Relaxed surfaces of Y2TiF30As4 (C2/m)

Miller indices refer to the conventional cell with roughly a = 20.6 Å, b = 6.0 Å, c = 10.0 Å, beta = 126.2°. A slab's termination, or an adsorbate's site, needn't be the most stable one. Unless it was free, the lattice is the bulk crystal's, which may come from another functional.

A (001) slab (8 As, 60 F, 2 Ti and 4 Y atoms), relaxed in r2SCAN:
74
Lattice="5.9993 0 0 2.9996 10.306 0 0 0 32.6815" pbc="T T F"
F 3 2.649 7.673
F 1.741 4.785 7.976
F 4.259 4.785 7.976
As 3 3.958 8.747
F 1.694 2.999 9.688
F 4.306 2.999 9.688
F 4.76 7.022 9.799
F 7.239 7.022 9.799
F 3 4.975 10.122
F 5.999 5.124 10.816
As 5.999 6.929 10.935
F 1.219 0.841 11.114
F 4.78 0.841 11.114
Y 5.999 2.84 11.138
F 5.999 8.588 11.302
F 3 8.579 11.443
F 4.769 6.669 12.239
F 7.23 6.669 12.239
Ti 3 10.272 12.228
F 1.767 3.654 12.405
F 4.232 3.654 12.405
F 5.999 1.64 13.099
F 3 1.708 13.253
F 4.234 9.43 13.379
F 7.764 9.43 13.379
Y 3 7.503 13.535
As 3 3.35 13.694
F 3 5.154 13.868
F 5.999 5.104 14.457
F 1.766 3.205 14.83
F 4.233 3.205 14.83
F 4.775 7.139 14.896
F 7.224 7.139 14.896
F 3 8.757 15.731
As 5.999 6.153 15.795
F 1.257 0.55 16.065
F 4.743 0.55 16.065
F 4.743 5.375 16.616
F 7.256 5.375 16.616
As 3 10.079 16.887
F 5.999 7.475 16.95
F 4.224 9.093 17.785
F 7.774 9.093 17.785
F 1.766 2.721 17.852
F 4.233 2.721 17.852
F 5.999 0.822 18.225
F 3 0.772 18.813
As 3 2.576 18.988
Y 5.999 8.729 19.147
F 4.765 6.802 19.303
F 7.234 6.802 19.303
F 3 4.218 19.428
F 5.999 4.286 19.582
F 1.767 2.271 20.277
F 4.232 2.271 20.277
F 4.23 9.563 20.442
F 7.769 9.563 20.442
Ti 5.999 5.96 20.454
F 5.999 7.652 21.238
F 3 7.644 21.38
Y 5.999 3.086 21.544
F 4.78 5.084 21.568
F 7.218 5.084 21.568
As 3 9.303 21.747
F 5.999 0.802 21.865
F 3 0.951 22.559
F 4.239 9.21 22.882
F 7.759 9.21 22.882
F 1.694 2.927 22.994
F 4.306 2.927 22.994
As 3 1.968 23.934
F 1.741 1.141 24.706
F 4.259 1.141 24.706
F 3 3.277 25.008

A (31-1) slab (12 As, 90 F, 3 Ti and 6 Y atoms), relaxed in r2SCAN with the first 37 atoms held:
111
Lattice="9.6878 0 0 -2.2418 11.4783 0 0 0 27.7976" pbc="T T F"
Y 3.291 6.955 12.156
F -0.788 6.326 12.308
F 4.639 8.791 12.495
F 0.807 10.954 12.603
F 3.598 2.29 12.654
F 5.51 6.517 12.731
F 3.455 4.715 12.836
F 6.489 11.273 12.833
F 5.679 3.644 12.923
F 0.508 4.258 12.908
F 8.503 2.275 13.024
F 1.039 1.205 13.109
F 1.986 8.919 13.143
F 1.442 6.437 13.352
F 7.302 8.607 13.45
F 3.055 11.098 13.604
As -0.137 5.617 13.697
As 9.134 1.015 13.947
As 4.285 3.466 13.851
Ti 5.588 7.98 13.899
As 1.626 10.343 14.1
F 8.122 4.861 14.194
F 3.875 7.353 14.348
F 0.047 9.523 14.446
F 2.692 3.276 14.689
F -0.497 7.041 14.655
F 4.916 2.207 14.774
F 3.223 0.224 14.889
F 7.74 0.838 14.875
F 4.688 4.686 14.964
F -1.966 11.245 14.962
F 0.133 2.192 15.143
F 5.667 9.443 15.067
F 0.682 5.006 15.195
F 6.538 7.168 15.303
F 2.278 9.634 15.49
Y 7.886 9.005 15.642
F 0.404 1.024 7.299
F 1.3 9.619 7.589
F -1.326 9.902 7.835
F 5.842 5.501 8.227
F 2.642 7.545 8.191
F 5.406 0.761 8.309
F 1.127 3.273 8.351
F 3.666 9.693 8.42
F 6.026 10.918 8.363
F 0.732 5.766 8.469
F 5.515 7.888 8.639
Ti -1.815 11.383 8.616
F 7.496 1.959 8.807
F 3.009 4.795 8.769
F 7.787 6.948 8.861
As 2.105 8.977 8.902
F 5.241 3.13 9
F 2.241 0.131 9.23
As 1.455 4.563 9.401
As 6.294 6.488 9.504
As 5.996 1.732 9.571
F 0.83 8.206 9.713
Y 5.344 9.689 9.999
F 1.954 10.3 9.977
F 0.34 1.203 10.171
F 0.057 4.321 10.329
F 4.687 6.258 10.311
F 7.391 10.247 10.281
F 6.611 0.136 10.384
F 4.431 1.324 10.463
F 6.93 5.312 10.528
F 3.313 8.413 10.459
F 2.258 3.313 10.562
F 1.979 5.809 10.721
F 6.485 7.803 10.763
F 6.54 2.439 11.005
Y 2.307 1.195 11.124
Y 1.424 3.286 16.674
F 6.878 2.043 16.793
F 4.692 8.157 17.034
F -0.49 10.151 17.077
F 1.473 1.169 17.235
F 8.988 3.157 17.335
F 7.864 7.547 17.338
F 4.247 10.648 17.27
F 6.808 4.346 17.414
F 3.674 0.16 17.469
F 3.786 5.713 17.516
F 6.49 9.702 17.487
F 3.391 3.279 17.627
F -0.465 5.66 17.821
Y 5.833 6.27 17.798
F 0.659 7.754 18.085
As 7.423 2.749 18.227
As 4.883 9.472 18.293
As 0.034 11.397 18.396
F 1.49 4.351 18.568
F 8.178 1.351 18.797
As -0.616 6.983 18.896
F 3.39 9.012 18.937
F 5.923 2.522 18.99
F -1.52 11.165 19.028
Ti 3.305 4.577 19.182
F 5.662 8.071 19.159
F 0.757 10.194 19.329
F 2.604 1.208 19.447
F 5.151 5.042 19.434
F 7.511 6.267 19.378
F 8.012 3.72 19.488
F -1.153 8.415 19.607
F 5.335 10.459 19.571
F 2.815 6.058 19.962
F 0.189 6.341 20.208
F 3.327 3.457 20.498

A (20-1) slab (8 As, 60 F, 2 Ti and 4 Y atoms), relaxed in r2SCAN:
74
Lattice="5.9993 0 0 -2.9996 9.2118 0 0 0 34.8817" pbc="T T F"
F 0 3.222 7.765
F -1.259 5.205 8.604
F 1.259 5.205 8.604
As 0 4.211 9.14
F 0 0.124 9.226
F 1.306 3.023 9.797
F 4.693 3.023 9.797
F -1.749 7.694 10.645
F 1.749 7.694 10.645
F 0 4.851 10.724
As 3 8.819 10.841
Y 3 2.417 11.14
F 3 4.78 11.079
F 1.265 0.876 11.18
F 4.735 0.876 11.18
F 3 8.594 12.589
F 1.764 3.459 12.741
F 4.235 3.459 12.741
Ti 3 4.875 12.925
F 3 1.071 13.145
F -1.758 6.262 13.155
F 1.758 6.262 13.155
F -1.225 8.661 14.439
F 1.225 8.661 14.439
F 3 4.967 14.808
Y 3 7.287 14.788
As 3 0.701 14.877
F 0 4.849 14.882
F 1.747 1.801 15.151
F 4.253 1.801 15.151
F -1.232 6.561 16.151
F 1.232 6.561 16.151
F 3 0.037 16.439
As 0 5.288 16.523
F 3 8.682 16.698
F -1.232 4.227 16.962
F 1.232 4.227 16.962
F 1.232 1.263 17.919
F 4.767 1.263 17.919
F 0 6.02 18.184
As 0 0.202 18.359
F 3 5.453 18.443
F -1.768 8.141 18.73
F 1.768 8.141 18.73
F 1.747 3.689 19.73
F 4.253 3.689 19.73
F 0 0.641 20
As 3 4.789 20.005
F 3 0.523 20.073
Y 0 7.414 20.093
F -1.774 6.041 20.442
F 1.774 6.041 20.442
F 3 4.419 21.737
F -1.242 8.439 21.726
F 1.242 8.439 21.726
Ti 3 0.614 21.957
F 1.764 2.031 22.14
F 4.235 2.031 22.14
F 0 6.107 22.292
Y 3 3.073 23.741
F -1.265 4.614 23.701
F 1.265 4.614 23.701
F 3 0.71 23.803
As 0 5.883 24.041
F 0 0.639 24.157
F -1.251 7.007 24.237
F 1.251 7.007 24.237
F 1.306 2.467 25.085
F 4.693 2.467 25.085
As 0 1.279 25.741
F 0 5.366 25.655
F 1.259 0.284 26.278
F 4.74 0.284 26.278
F 0 2.268 27.117

A (11-2) slab (12 As, 90 F, 3 Ti and 6 Y atoms), relaxed in r2SCAN with the first 39 atoms held:
111
Lattice="10.7337 0 0 -1.6909 12.7663 0 0 0 27.6514" pbc="T T F"
F 9.413 6.503 11.944
F 6.35 6.85 12.051
F 0.801 1.232 12.428
F 2.183 8.888 12.355
F 6.939 11.106 12.398
F 3.171 1.915 12.57
F 5.212 3.439 12.688
F 7.505 4.187 12.74
F 4.972 9.057 12.895
F 0.883 6.439 13.035
F -0.631 8.333 13.447
Y 0.663 10.289 13.37
F 0.808 12.544 13.467
As -0.701 6.535 13.644
F 9.142 10.977 13.566
As 1.898 1.473 13.692
F 6.894 1.942 13.692
F 9.812 4.869 13.752
F 3.834 7.085 13.793
Ti 3.353 8.902 13.826
F 9.319 0.169 13.9
F 2.872 10.718 13.859
F 1.503 3.096 13.959
As 6.499 3.564 13.959
As 7.407 11.269 14.007
F 8.298 6.826 14.085
F 5.898 5.26 14.184
F 7.337 9.471 14.204
Y 6.043 7.514 14.281
F 5.823 11.365 14.616
F 1.735 8.747 14.757
F 0.892 0.851 14.911
F 3.185 1.599 14.963
F 5.226 3.122 15.081
F 7.596 3.805 15.223
F -0.233 6.697 15.254
F 4.523 8.916 15.296
F 0.356 10.953 15.6
F 8.027 11.301 15.708
F 7.895 2.249 7.625
F 9.403 5.919 7.712
F 1.105 3.675 7.831
F 2.945 12.156 8.534
F 5.308 6.666 8.728
F 8.463 9.32 8.67
F 5.824 2.939 8.755
F 3.497 4.343 8.893
F 0.034 10.283 8.869
F 6.714 0.641 9.074
As 7.433 2.339 9.238
F 1.188 5.939 9.324
F 8.023 3.97 9.434
Ti 1.683 4.131 9.406
Y 9.644 5.95 9.639
F 4.761 10.911 9.586
F 8.836 1.651 9.864
F 2.312 2.396 9.867
F 7.45 6.57 9.932
F -0.465 8.134 9.883
As -1.218 9.807 9.907
As 3.716 12.151 10.035
F 8.906 11.379 10.08
F -0.025 4.037 10.242
As 5.733 6.864 10.348
F 5.985 8.527 10.257
F 4.504 0.918 10.359
F 5.619 5.075 10.579
Y 4.306 3.164 10.652
F 6.704 2.411 10.836
F 4.141 6.992 10.927
F 2.547 11.242 10.86
F 2.615 4.429 11.171
F 8.523 9.186 11.157
F -0.009 10.19 11.299
F 4.626 12.525 11.413
F 2.077 5.276 16.234
F 6.713 7.616 16.353
F 5.78 0.609 16.481
F 8.915 8.619 16.494
F 2.565 10.811 16.725
F 1.689 2.627 16.812
F 4.157 6.559 16.786
Y 4.089 1.873 17
F 1.087 12.729 17.072
F 3.889 4.118 17.29
As 0.972 10.94 17.303
F 8.421 1 17.405
F 0.72 9.277 17.395
As 2.986 5.652 17.612
F 8.532 6.425 17.57
As 7.923 7.997 17.744
F -0.745 11.234 17.719
F 6.084 2.643 17.781
F -0.442 3.387 17.786
F 7.17 9.67 17.769
Y 7.795 11.855 18.012
F 1.942 6.893 18.058
Ti 6.715 0.909 18.243
F 0.371 1.068 18.214
F 5.518 11.867 18.329
As 0.962 2.7 18.411
F 1.68 4.397 18.575
F 4.902 0.697 18.76
F 6.672 7.52 18.783
F 2.57 2.099 18.893
F 1.397 11.138 18.924
F 8.977 8.482 18.981
F 3.758 5.65 19.112
F 7.296 1.369 19.817
F 8.039 11.887 19.94
F 0.5 2.789 20.023

A (100) slab (8 As, 60 F, 2 Ti and 4 Y atoms), relaxed in r2SCAN:
74
Lattice="5.9993 0 0 0 10.0392 0 0 0 36.6669" pbc="T T F"
F 1.743 9.55 7.658
F 4.257 9.55 7.658
F 3 1.401 8.682
As 3 9.739 8.777
F 3 8.122 9.28
F 1.664 9.978 10.089
F 4.335 9.978 10.089
F 3 4.31 10.687
F 1.696 2.336 11.225
F 4.304 2.336 11.225
Y 0 0.873 11.281
As 3 3.369 12.096
F 1.741 4.225 12.839
F 4.258 4.225 12.839
F 1.217 9.683 12.8
F 4.783 9.683 12.8
F 3 2.117 13.262
F 0 1.702 13.412
Ti 0 10.033 14.193
F 3 8.289 14.991
F 0 8.38 15.058
F 1.767 6.14 15.29
F 4.232 6.14 15.29
F 1.239 0.389 15.548
F 4.76 0.389 15.548
F 1.257 3.386 15.945
F 4.743 3.386 15.945
As 3 6.977 16.074
F 0 5.286 17.012
As 0 3.587 17.056
F 1.767 7.847 17.074
F 4.233 7.847 17.074
Y 0 9.39 17.185
F 3 5.775 17.431
F 0 1.876 17.45
F 1.77 0.228 18.282
F 4.229 0.228 18.282
F 1.229 3.728 18.385
F 4.77 3.728 18.385
F 3 2.08 19.217
F 0 8.22 19.236
Y 3 4.605 19.482
As 3 0.369 19.611
F 1.233 6.148 19.593
F 4.766 6.148 19.593
F 3 8.709 19.655
As 0 7.018 20.593
F 1.743 0.57 20.722
F 4.256 0.57 20.722
F 1.76 3.567 21.119
F 4.239 3.567 21.119
F 1.233 7.855 21.377
F 4.767 7.855 21.377
F 3 5.615 21.609
F 0 5.706 21.676
Ti 3 3.962 22.474
F 3 2.254 23.255
F 0 1.838 23.405
F 1.258 9.77 23.828
F 4.741 9.77 23.828
F 1.783 4.312 23.867
F 4.216 4.312 23.867
As 0 0.587 24.571
F 1.304 1.62 25.442
F 4.695 1.62 25.442
Y 3 3.083 25.386
F 0 9.685 25.979
F 1.335 4.017 26.578
F 4.664 4.017 26.578
F 0 5.874 27.387
As 0 4.256 27.89
F 0 2.555 27.985
F 1.257 4.445 29.009
F 4.742 4.445 29.009

A (10-1) slab (12 As, 90 F, 3 Ti and 6 Y atoms), relaxed in r2SCAN:
111
Lattice="5.9993 0 0 0 16.7737 0 0 0 32.8982" pbc="T T F"
F 1.74 15.918 7.577
F 4.259 15.918 7.577
F 3 13.813 8.039
As 3 15.415 8.589
F 3 5.924 8.752
F 3 0.082 9.51
F 1.694 14.828 9.81
F 4.306 14.828 9.81
F 0 0.245 9.856
F 1.741 7.63 10.072
F 4.258 7.63 10.072
As 3 6.529 10.333
F 1.694 5.232 10.677
F 4.306 5.232 10.677
F 1.224 2.658 10.817
F 4.776 2.658 10.817
F 3 12.132 10.887
Ti 0 1.352 11.327
Y 0 15.083 11.263
Y 0 4.376 11.858
F 1.235 0.061 11.975
F 4.764 0.061 11.975
F 3 6.73 12.031
F 1.739 13.809 12.152
F 4.26 13.809 12.152
As 3 12.555 12.528
F 0 6.498 12.725
F 1.241 8.643 12.755
F 4.759 8.643 12.755
F 0 2.375 12.933
F 1.749 11.497 12.96
F 4.25 11.497 12.96
F 3 2.347 13.144
F 1.769 4.459 13.37
F 4.231 4.459 13.37
As 0 8.02 13.705
F 0 15.046 13.664
F 3 13.278 14.14
As 3 3.557 14.337
F 1.227 7.154 14.722
F 4.772 7.154 14.722
F 0 9.292 14.829
F 3 9.196 14.939
F 1.255 16.71 14.991
F 4.745 16.71 14.991
F 1.766 2.869 15.256
F 4.233 2.869 15.256
As 0 15.633 15.338
F 3 5.038 15.388
F 1.222 14.335 15.622
F 4.778 14.335 15.622
F 0 4.7 15.883
F 1.763 11.586 15.859
F 4.236 11.586 15.859
Y 3 7.248 16.248
Ti 3 10.297 16.449
Y 3 13.346 16.651
F 1.763 9.008 17.039
F 4.236 9.008 17.039
F 0 15.893 17.016
F 1.222 6.259 17.276
F 4.778 6.259 17.276
F 3 15.555 17.51
F 1.766 0.95 17.642
F 4.233 0.95 17.642
As 0 4.961 17.56
F 1.255 3.884 17.907
F 4.745 3.884 17.907
F 3 11.398 17.959
F 0 11.301 18.069
F 1.227 13.439 18.176
F 4.772 13.439 18.176
As 3 0.263 18.561
F 3 7.316 18.759
F 0 5.547 19.234
As 0 12.573 19.193
F 1.769 16.134 19.528
F 4.231 16.134 19.528
F 3 1.473 19.754
F 1.749 9.096 19.938
F 4.25 9.096 19.938
F 0 1.445 19.966
F 1.241 11.95 20.143
F 4.759 11.95 20.143
F 0 14.095 20.174
As 3 8.038 20.37
F 1.739 6.784 20.747
F 4.26 6.784 20.747
F 1.235 3.759 20.923
F 4.764 3.759 20.923
F 3 13.863 20.867
Y 0 16.218 21.04
Ti 0 2.468 21.571
Y 0 5.511 21.635
F 3 8.461 22.011
F 1.224 1.162 22.082
F 4.776 1.162 22.082
F 1.694 15.362 22.222
F 4.306 15.362 22.222
As 3 14.065 22.566
F 1.741 12.963 22.827
F 4.258 12.963 22.827
F 0 3.575 23.042
F 1.694 5.765 23.088
F 4.306 5.765 23.088
F 3 3.738 23.388
F 3 14.67 24.146
As 3 5.178 24.309
F 3 6.781 24.86
F 1.74 4.675 25.321
F 4.259 4.675 25.321
